Relaxed structures: Im-3m W(110) on Pm-3m SrTiO3(110)

6 cells of W(110) on 2 of SrTiO3(110), with [1-1-1] along [1-10]; the film is strained by +0.9% and +0.9% in the plane and −0.5% along its normal. The learned potential PET-MAD placed the film on the substrate, for up to three pairs of terminations. DFT then relaxed up to 6 Å on each side of the interface, with the rest of the substrate held and the rest of the film rigid, and the same atoms of each slab alone.

The strained slab of Im-3m W(110) alone (W36), relaxed in r2SCAN+rVV10:
36
Lattice="0 5.5182 0 -7.804 0 0 0 0 24" pbc="T T F"
W -2.503 0.324 6.524
W -5.105 1.244 6.524
W -7.706 2.164 6.524
W -2.503 3.083 6.524
W -5.105 4.003 6.524
W -7.706 4.923 6.524
W -6.406 0.323 8.66
W -1.203 1.243 8.66
W -3.804 2.163 8.66
W -6.406 3.083 8.66
W -1.203 4.002 8.66
W -3.804 4.922 8.66
W -2.504 0.324 10.901
W -5.105 1.243 10.901
W -7.707 2.163 10.901
W -2.504 3.083 10.901
W -5.106 4.002 10.901
W -7.707 4.922 10.901
W -6.407 0.324 13.113
W -1.204 1.243 13.113
W -3.805 2.163 13.113
W -6.407 3.083 13.113
W -1.204 4.002 13.113
W -3.805 4.922 13.113
W -2.501 0.325 15.328
W -5.102 1.244 15.328
W -7.704 2.164 15.328
W -2.501 3.084 15.328
W -5.102 4.003 15.328
W -7.704 4.923 15.328
W -6.4 0.324 17.463
W -1.198 1.244 17.463
W -3.799 2.164 17.463
W -6.4 3.083 17.463
W -1.198 4.003 17.463
W -3.799 4.923 17.463
